Relaxed structures from a DFT study of these cases:
- bulk wurtzite AlN; stress-free
- bulk NiAs-type MoN; stress-free
- a shorted capacitor of wurtzite AlN (0001) between N-ended MoN(0001) electrodes; 8 cation planes thick, NiAs-type MoN strained to fit the film, abrupt single-domain model

They can include metastable forms, forms that only their symmetry keeps from distorting, and reference structures, such as a clean host or a free molecule. Many lattices were held, and may come from another functional. Learned potentials proposed many of the starting structures, and made any amorphous part.

An electrode's bulk crystal (MoN), relaxed in r2SCAN+rVV10 with the lattice free:
{"group": "P6_3/mmc", "cell": {"a": 2.852, "c": 5.681}, "sites": [["Mo", "2a", 0, 0, 0], ["N", "2c", "1/3", "2/3", 0.25]]}

A periodic stack of film and electrode (56 Al, 27 Mo and 92 N atoms), relaxed in r2SCAN+rVV10 with its third lattice vector free:
175
Lattice="-1.5503 8.0558 0 -7.7517 2.6853 0 -0.0631 -2.272 29.7974" pbc="T T T"
Al -3.25 5.474 0.102
N -7.76 6.287 0.071
Al -1.56 7.914 0.102
Al -4.516 8.158 0.103
Al -4.659 2.706 0.18
N -1.722 2.649 1.759
N -6.078 5.278 1.759
N -7.726 8.247 1.76
N -7.785 2.71 1.921
N -3.092 5.412 1.921
N -4.648 8.052 1.921
N -4.658 2.707 1.982
Al -7.76 6.286 1.994
Al -1.576 0.952 2.514
Al -6.213 3.605 2.524
Al -3.103 3.603 2.523
Al -4.68 6.252 2.514
Al -1.518 6.286 2.514
Al -6.209 8.967 2.523
N -7.758 6.285 4.209
N -1.556 0.92 4.381
N -6.216 3.598 4.389
N -3.106 3.608 4.389
N -4.663 6.284 4.381
N -1.554 6.282 4.381
N -6.203 8.966 4.389
Al -1.522 2.729 4.931
Al -6.246 5.409 4.931
Al -7.756 8.033 4.929
Al -7.76 2.702 4.983
Al -4.658 2.705 4.981
Al -3.11 5.392 4.982
Al -4.655 8.077 4.983
N -1.547 2.709 6.836
N -6.218 5.396 6.836
N -7.759 8.064 6.833
N -7.76 2.702 6.863
N -4.658 2.705 6.862
N -3.11 5.391 6.862
N -4.655 8.076 6.863
Al -6.21 3.606 7.449
Al -3.101 3.597 7.449
Al -6.215 8.966 7.447
Al -1.556 0.92 7.452
Al -7.759 6.285 7.455
Al -4.665 6.283 7.452
Al -1.552 6.279 7.45
N -4.662 0.911 9.336
N -1.558 0.915 9.343
N -6.209 3.6 9.339
N -3.104 3.596 9.34
N -7.759 6.284 9.343
N -4.66 6.282 9.341
N -1.554 6.281 9.338
Al -7.758 2.701 9.938
Al -4.658 2.701 9.935
Al -1.555 2.704 9.945
Al -6.21 5.388 9.942
Al -3.107 5.388 9.937
Al -7.758 8.074 9.943
Al -4.662 8.075 9.937
N -7.759 2.696 11.829
N -4.66 2.7 11.825
N -1.553 2.704 11.835
N -6.21 5.386 11.829
N -3.107 5.389 11.825
N -7.758 8.074 11.83
N -4.665 8.076 11.827
Al -4.664 0.914 12.438
Al -1.559 0.907 12.421
Al -6.209 3.596 12.426
Al -3.111 3.598 12.42
Al -7.753 6.288 12.433
Al -4.659 6.284 12.421
Al -1.555 6.277 12.436
N -4.671 0.918 14.335
N -1.56 0.903 14.307
N -6.212 3.594 14.313
N -3.11 3.599 14.304
N -7.747 6.293 14.326
N -4.661 6.286 14.302
N -1.554 6.27 14.331
Al -3.118 0.012 14.913
Al -7.759 2.694 14.908
Al -4.656 2.715 14.923
Al -1.554 2.703 14.877
Al -6.196 5.382 14.918
Al -3.124 5.388 14.913
Al -7.759 8.073 14.964
N -1.542 2.694 16.747
N -3.123 0.024 16.793
N -7.772 2.69 16.797
N -4.64 2.744 16.813
N -6.19 5.366 16.796
N -3.147 5.388 16.788
N -7.762 8.071 16.912
Al -1.573 0.918 17.318
Al -3.043 3.627 17.412
Al -7.743 6.206 17.409
Al -4.616 0.975 17.469
Al -6.207 3.581 17.459
Al -4.693 6.278 17.515
Al -1.644 6.286 17.454
N -1.63 1.006 19.205
N -4.216 1.824 19.23
N -6.723 2.907 19.235
N -2.179 3.738 19.19
N -4.719 4.623 19.231
N -7.375 5.549 19.205
N -2.55 6.404 19.21
N -5.199 7.169 19.236
N -7.815 8.245 19.448
Mo -2.028 -0.469 20.515
Mo -7.338 1.49 20.538
Mo -2.7 2.267 20.501
Mo -5.089 3.113 20.525
Mo -7.875 3.963 20.519
Mo -3.184 4.844 20.533
Mo -4.651 0.281 20.577
Mo -5.878 5.815 20.554
Mo -8.291 6.702 20.551
N -5.723 1.614 22.048
N -6.252 4.282 22.048
N -1.617 5.241 22.05
N -0.587 -0.151 22.087
N -3.149 0.734 22.06
N -1.105 2.531 22.065
N -3.655 3.422 22.079
N -4.218 6.099 22.051
N -6.802 6.983 22.098
Mo -2.143 -0.466 23.471
Mo -4.724 0.436 23.491
Mo -7.282 1.33 23.469
Mo -2.638 2.218 23.465
Mo -5.228 3.122 23.47
Mo -7.811 4.019 23.469
Mo -3.159 4.918 23.484
Mo -5.726 5.787 23.487
Mo -8.35 6.719 23.482
N -1.625 1.01 24.998
N -4.17 1.906 25.022
N -6.771 2.826 24.997
N -2.129 3.742 25.024
N -4.708 4.585 25.018
N -7.319 5.524 24.998
N -2.68 6.402 25.019
N -5.275 7.268 25.015
N -7.825 8.231 25.018
Mo -2.183 -0.481 26.404
Mo -4.721 0.432 26.442
Mo -7.321 1.377 26.408
Mo -2.605 2.214 26.406
Mo -5.199 3.087 26.406
Mo -7.821 4.016 26.373
Mo -5.788 5.767 26.411
Mo -8.333 6.748 26.408
Mo -3.172 4.911 26.453
N -1.605 0.99 27.647
N -6.761 2.854 27.65
N -7.349 5.512 27.651
N -1.198 -1.605 27.76
N -6.273 0.345 27.794
N -4.023 1.819 27.793
N -2.049 3.773 27.761
N -4.717 4.505 27.76
N -5.421 7.191 27.796
N -6.288 0.836 29.14
N -3.59 1.588 29.139
N -5.84 6.932 29.142
N -1.433 -1.403 29.157
N -1.759 3.876 29.158
N -4.774 4.203 29.158
Al -1.648 0.549 29.536
Al -6.358 3.041 29.537
Al -7.712 5.771 29.539
